Relaxed structures from a DFT study of the aqueous cleavage of the Ge-Si bond of GeH2(SiH3)-SiH3 (a cluster model of SiGe) by NH2O⁻; 3 further explicit waters

They can include metastable forms and fragments. Learned potentials proposed many of the starting structures.

The reactants' complex (1 Ge, 16 H, 1 N, 4 O and 2 Si atoms, charge -1, singlet), relaxed in B3LYP-D4 in a continuum of water:
24
pbc="F F F"
Si -0.748 -1.903 1.496
Ge -1.295 -1.712 -0.826
Si 0.645 -1.962 -2.199
O 0.383 1.545 -0.185
N -0.714 1.942 0.64
O 0.378 1.667 3.13
O -0.32 1.659 -2.652
O 2.442 0.96 1.226
H 0.585 -1.315 1.774
H -0.711 -3.341 1.876
H -1.76 -1.221 2.343
H -2.314 -2.817 -1.191
H -1.985 -0.36 -1.105
H 0.33 -1.714 -3.63
H 1.165 -3.35 -2.071
H 1.714 -1.024 -1.774
H -0.992 2.889 0.356
H -1.516 1.349 0.395
H -0.139 1.801 2.274
H 1.245 1.385 2.779
H -0.038 1.599 -1.666
H -1.055 1.034 -2.733
H 1.622 1.212 0.652
H 3.076 1.679 1.092

The products' complex (1 Ge, 16 H, 1 N, 4 O and 2 Si atoms, charge -1, singlet), relaxed in B3LYP-D4 in a continuum of water:
24
pbc="F F F"
Si -0.9 -2.444 0.182
Ge 0.064 -1.176 -1.606
Si 1.899 0.236 1.845
O -0.13 0.545 -0.445
N 0.359 1.716 -1.077
O -0.536 3.602 0.716
O -2.175 1.239 1.051
O 0.339 -2.805 -2.716
H -1.337 -1.653 1.362
H 0.08 -3.461 0.654
H -2.087 -3.189 -0.327
H -0.811 -0.467 -2.674
H 1.58 -0.883 -1.682
H 1.614 -1.145 1.396
H 2.485 1.043 0.752
H 2.915 0.15 2.932
H 1.37 1.591 -1.219
H -0.047 1.76 -2.022
H -1.212 3.005 1.089
H -0.127 3.016 0.013
H -2.117 0.706 1.857
H 0.69 0.875 2.408
H -1.402 0.927 0.482
H -0.514 -3.188 -2.97

An intermediate (1 Ge, 16 H, 1 N, 4 O and 2 Si atoms, charge -1, singlet), relaxed in B3LYP-D4 in a continuum of water:
24
pbc="F F F"
Si -1.011 -0.363 1.504
Ge 1.363 -0.142 1.285
Si 0.366 -3.385 -0.441
O 1.778 1.638 1.662
N 1.212 2.518 0.68
O -2.976 2.186 -0.93
O 0.086 -0.824 -2.599
O -0.361 1.713 -1.535
H -1.312 -1.255 2.652
H -1.595 0.976 1.783
H -1.63 -0.914 0.277
H 1.948 -0.38 -0.116
H 2.184 -0.839 2.384
H -0.839 -4.127 0.141
H 0.761 -2.698 0.878
H 1.359 -4.542 -0.31
H 0.632 3.181 1.205
H 2 3.066 0.319
H -2.025 1.979 -1.118
H -3.098 1.953 0.002
H 0.903 -0.82 -3.122
H 0.174 -1.635 -2.013
H 0.23 1.92 -0.765
H -0.147 0.795 -1.823

A reactant or product on its own (1 Ge, 7 H, 1 N, 1 O and 1 Si atoms, singlet), relaxed in B3LYP-D4 in a continuum of water:
11
pbc="F F F"
N 2.414 0.339 0.588
O 0.988 0.54 0.679
Ge 0.114 -0.521 -0.55
Si -2.189 0.018 -0.185
H 2.704 0.075 1.535
H 2.803 1.275 0.433
H 0.664 -0.127 -1.937
H 0.505 -1.978 -0.226
H -2.406 1.469 -0.409
H -2.573 -0.331 1.206
H -3.025 -0.758 -1.135
